Relaxed crystal structures

ZrNiAsH (P-6m2), relaxed in r2SCAN:
{"group": "P-6m2", "cell": {"a": 3.949, "c": 3.619}, "sites": [["Zr", "1a", 0, 0, 0], ["Ni", "1d", "1/3", "2/3", 0.5], ["As", "1f", "2/3", "1/3", 0.5], ["H", "1c", "1/3", "2/3", 0]]}

LiSr4CuNi2N4 (Cmmm), no spin, relaxed in r2SCAN:
{"group": "Cmmm", "cell": {"a": 7.617, "b": 7.265, "c": 7.466}, "sites": [["Ni", "2a", 0, 0, 0], ["Li", "2b", 0.5, 0, 0], ["Ni", "2c", 0.5, 0, 0.5], ["Cu", "2d", 0, 0, 0.5], ["N", "4g", 0.2387, 0, 0], ["N", "4j", 0, 0.2525, 0.5], ["Sr", "8m", 0.25, 0.25, 0.2502]]}

LiSr4CuNi2N4 (Cmmm), relaxed in r2SCAN:
{"group": "Cmmm", "cell": {"a": 7.638, "b": 7.281, "c": 7.473}, "sites": [["Ni", "2a", 0, 0, 0], ["Li", "2b", 0.5, 0, 0], ["Ni", "2c", 0.5, 0, 0.5], ["Cu", "2d", 0, 0, 0.5], ["N", "4g", 0.2369, 0, 0], ["N", "4j", 0, 0.2519, 0.5], ["Sr", "8m", 0.25, 0.25, 0.2533]]}

LiSr4CuNi2N4 (Fmmm), relaxed in r2SCAN:
{"group": "Fmmm", "cell": {"a": 7.759, "b": 7.137, "c": 14.898}, "sites": [["Cu", "4a", 0, 0, 0], ["Li", "4b", 0, 0, 0.5], ["N", "8g", 0.2444, 0, 0], ["Ni", "8i", 0, 0, 0.2518], ["N", "8c", 0, 0.25, 0.25], ["Sr", "16j", 0.25, 0.25, 0.1249]]}

Li5Ni4N4 (P-6m2), relaxed in r2SCAN:
{"group": "P-6m2", "cell": {"a": 7.437, "c": 3.409}, "sites": [["N", "1a", 0, 0, 0], ["N", "3j", 0.4928, 0.5072, 0], ["Ni", "1b", 0, 0, 0.5], ["Ni", "3k", 0.4912, 0.5088, 0.5], ["Li", "1e", "2/3", "1/3", 0], ["Li", "3j", 0.1524, 0.8476, 0], ["Li", "1c", "1/3", "2/3", 0]]}

Li2SrNiCuN2 (I-4m2), relaxed in PBEsol:
{"group": "I-4m2", "cell": {"a": 3.594, "c": 28.025}, "sites": [["Sr", "2a", 0, 0, 0], ["Sr", "2c", 0, 0.5, 0.25], ["N", "4f", 0, 0.5, 0.0705], ["Ni", "4e", 0, 0, 0.5703], ["Li", "4e", 0, 0, 0.103], ["Li", "4f", 0, 0.5, 0.1484], ["N", "4e", 0, 0, 0.1809], ["Cu", "4f", 0, 0.5, 0.6788]]}

Li2SrNiCuN2 (Amm2), relaxed in r2SCAN:
{"group": "Amm2", "cell": {"a": 3.573, "b": 3.738, "c": 14.23}, "sites": [["Sr", "2a", 0, 0, 0], ["N", "2a", 0, 0, 0.641], ["Ni", "2b", 0.5, 0, 0.6385], ["Li", "2a", 0, 0, 0.2059], ["Li", "2a", 0, 0, 0.7953], ["N", "2a", 0, 0, 0.3555], ["Cu", "2b", 0.5, 0, 0.3627]]}
